Relaxed structures from a DFT study of the reaction O-H* + SiH3(NSi2H6) → O-SiH3* + disilazane (first ligand exchange) on α-cristobalite SiO2(101) with 4.9 single silanols per nm²

They can include metastable forms and reference structures, such as a clean host or a free molecule. Learned potentials proposed many of the starting structures, and made any amorphous part.

A slab (H18O64Si33), relaxed in r2SCAN+rVV10 with the first 40 atoms held:
115
Lattice="12.8567 0 0 -2.0524 12.6918 0 0 0 25" pbc="T T F"
H 7.08 2.814 6
H 3.353 5.987 6
H -0.375 9.16 6
H 8.755 12.333 6
H 1.73 0.184 6.474
H 10.859 3.357 6.474
H 7.132 6.53 6.474
H 3.405 9.703 6.474
O 5.86 1.102 7.332
O 2.133 4.275 7.332
O 11.262 7.448 7.332
O 7.535 10.621 7.332
Si 6.589 2.542 7.355
Si 2.862 5.715 7.355
Si -0.866 8.888 7.355
Si 8.264 12.061 7.355
Si 2.254 0.294 7.843
O 9.266 0.518 7.774
Si 11.383 3.467 7.843
O 5.539 3.691 7.774
Si 7.656 6.64 7.843
O 1.812 6.864 7.774
Si 3.929 9.813 7.843
O 10.942 10.037 7.774
O 0 2.816 7.898
O 9.129 5.989 7.898
O 5.402 9.162 7.898
O 1.675 12.335 7.898
Si 5.232 0.017 8.345
O 2.383 1.84 8.29
Si 1.505 3.19 8.345
O 11.512 5.013 8.29
Si 10.634 6.363 8.345
O 7.785 8.186 8.29
Si 6.907 9.536 8.345
O 4.058 11.358 8.29
O 7.806 2.577 8.414
O 4.078 5.75 8.414
O 0.351 8.923 8.414
O 9.48 12.096 8.414
Si 10.775 11.237 8.849
Si 9.107 1.719 8.852
O 10.408 2.676 8.864
Si 5.379 4.893 8.852
O 6.681 5.848 8.863
Si 1.65 8.065 8.854
O 2.952 9.021 8.863
O -0.774 12.188 8.866
O 5.245 0.633 9.84
O 1.529 3.822 9.829
O 10.664 7.008 9.822
O 6.935 10.183 9.82
O 10.533 10.657 10.335
O 8.925 1.146 10.35
O 5.196 4.327 10.354
O 1.462 7.495 10.355
O 9.229 5.325 11.227
O 5.481 8.516 11.224
Si 4.606 0.401 11.303
O 0.106 2.133 11.251
Si 0.871 3.56 11.275
Si 10.001 6.748 11.263
Si 6.268 9.932 11.261
O 1.746 11.688 11.297
O -0.155 4.759 11.62
O 8.971 7.941 11.606
O 5.252 11.135 11.605
O 3.609 1.624 11.652
Si 9.413 1.348 11.883
Si 5.69 4.544 11.882
Si 1.942 7.688 11.89
Si 11.053 10.83 11.856
O -0.336 10.18 11.999
O 10.884 0.728 12.116
O 7.159 3.924 12.118
O 3.421 7.088 12.121
O 9.538 2.914 12.261
O 5.809 6.109 12.262
O 2.044 9.249 12.298
O -1.655 12.388 12.258
O 5.772 0.406 12.425
Si 12.433 1.083 12.375
O 2.031 3.588 12.402
Si 8.707 4.291 12.368
O 11.164 6.766 12.388
Si 4.963 7.48 12.365
O 7.431 9.939 12.384
Si 1.176 10.608 12.361
Si 8.742 9.067 12.749
O 8.359 0.579 12.831
Si 3.375 2.77 12.774
O 4.642 3.77 12.841
Si -0.378 5.899 12.751
O 0.902 6.884 12.834
O 10.025 10.051 12.834
Si 5.056 12.247 12.773
O -0.207 1.745 13.848
O 8.923 4.98 13.829
O 5.168 8.181 13.824
O 1.266 11.264 13.825
H 0.685 1.678 14.212
O 3.04 2.121 14.228
H 9.818 4.917 14.189
O -0.734 5.205 14.181
H 6.066 8.149 14.18
O 8.385 8.352 14.167
O 4.845 11.53 14.209
H 8.764 7.483 14.335
H 4.939 10.572 14.252
H -0.292 4.38 14.401
H 3.707 1.577 14.658
Si 1.698 11.24 15.401
H 2.656 10.148 15.674
H 2.31 12.553 15.729
H 0.48 11.064 16.224

A slab (H18O64Si33), relaxed in r2SCAN+rVV10 with the first 40 atoms held:
115
Lattice="12.8567 0 0 -2.0524 12.6918 0 0 0 25" pbc="T T F"
H 7.08 2.814 6
H 3.353 5.987 6
H -0.375 9.16 6
H 8.755 12.333 6
H 1.73 0.184 6.474
H 10.859 3.357 6.474
H 7.132 6.53 6.474
H 3.405 9.703 6.474
O 5.86 1.102 7.332
O 2.133 4.275 7.332
O 11.262 7.448 7.332
O 7.535 10.621 7.332
Si 6.589 2.542 7.355
Si 2.862 5.715 7.355
Si -0.866 8.888 7.355
Si 8.264 12.061 7.355
Si 2.254 0.294 7.843
O 9.266 0.518 7.774
Si 11.383 3.467 7.843
O 5.539 3.691 7.774
Si 7.656 6.64 7.843
O 1.812 6.864 7.774
Si 3.929 9.813 7.843
O 10.942 10.037 7.774
O 0 2.816 7.898
O 9.129 5.989 7.898
O 5.402 9.162 7.898
O 1.675 12.335 7.898
Si 5.232 0.017 8.345
O 2.383 1.84 8.29
Si 1.505 3.19 8.345
O 11.512 5.013 8.29
Si 10.634 6.363 8.345
O 7.785 8.186 8.29
Si 6.907 9.536 8.345
O 4.058 11.358 8.29
O 7.806 2.577 8.414
O 4.078 5.75 8.414
O 0.351 8.923 8.414
O 9.48 12.096 8.414
Si 10.775 11.238 8.849
Si 9.107 1.719 8.853
O 10.408 2.676 8.863
Si 5.379 4.894 8.852
O 6.681 5.848 8.863
Si 1.65 8.065 8.854
O 2.952 9.02 8.864
O -0.774 12.188 8.866
O 5.247 0.629 9.842
O 1.531 3.82 9.829
O 10.67 7.011 9.819
O 6.93 10.181 9.821
O 10.53 10.664 10.339
O 8.926 1.15 10.352
O 5.197 4.329 10.355
O 1.455 7.491 10.353
O 0.112 2.119 11.244
O 9.229 5.322 11.212
O 5.475 8.513 11.225
Si 4.611 0.388 11.305
Si 0.872 3.549 11.271
Si 10.002 6.745 11.256
Si 6.265 9.928 11.264
O 1.749 11.674 11.286
O -0.159 4.743 11.616
O 8.971 7.936 11.597
O 5.252 11.132 11.614
O 3.61 1.61 11.655
Si 9.41 1.356 11.885
Si 5.689 4.545 11.884
Si 1.932 7.68 11.889
Si 11.041 10.828 11.863
O -0.347 10.178 12.007
O 10.88 0.733 12.119
O 7.159 3.931 12.125
O 3.412 7.083 12.115
O 9.539 2.921 12.266
O 5.799 6.109 12.269
O 2.029 9.24 12.298
O -1.664 12.383 12.281
O 5.77 0.388 12.431
Si 12.429 1.084 12.378
O 2.032 3.575 12.398
Si 8.708 4.299 12.363
O 11.163 6.758 12.383
Si 4.952 7.48 12.366
O 7.431 9.928 12.384
Si 1.17 10.604 12.354
Si -0.384 5.882 12.747
Si 8.738 9.053 12.749
O 8.353 0.592 12.831
Si 3.377 2.761 12.77
O 4.643 3.762 12.838
O 0.895 6.868 12.832
O 10.017 10.042 12.838
Si 5.064 12.243 12.786
O -0.21 1.768 13.842
O 8.931 5.007 13.817
O 5.138 8.185 13.824
O 1.295 11.272 13.811
H 0.675 1.689 14.218
O 3.042 2.117 14.228
H 9.832 4.959 14.167
O -0.747 5.178 14.171
H 6.038 8.192 14.178
O 8.389 8.321 14.16
O 4.92 11.537 14.233
H -0.363 4.313 14.348
H 8.705 7.418 14.28
H 4.808 10.581 14.251
H 3.731 1.632 14.691
Si 0.875 11.446 15.377
H -0.555 11.824 15.476
H 1.708 12.532 15.95
H 1.124 10.193 16.123

A molecule (H7NSi2), relaxed in r2SCAN+rVV10:
10
H7NSi2
H -0.021 0.025 -1.667
Si -0.151 1.538 0.144
N 0.002 0.022 -0.658
Si 0.153 -1.529 0.082
H -1.414 2.236 -0.21
H -0.145 1.24 1.596
H 0.97 2.46 -0.17
H -1.063 -1.907 0.848
H 0.373 -2.524 -0.994
H 1.296 -1.561 1.029
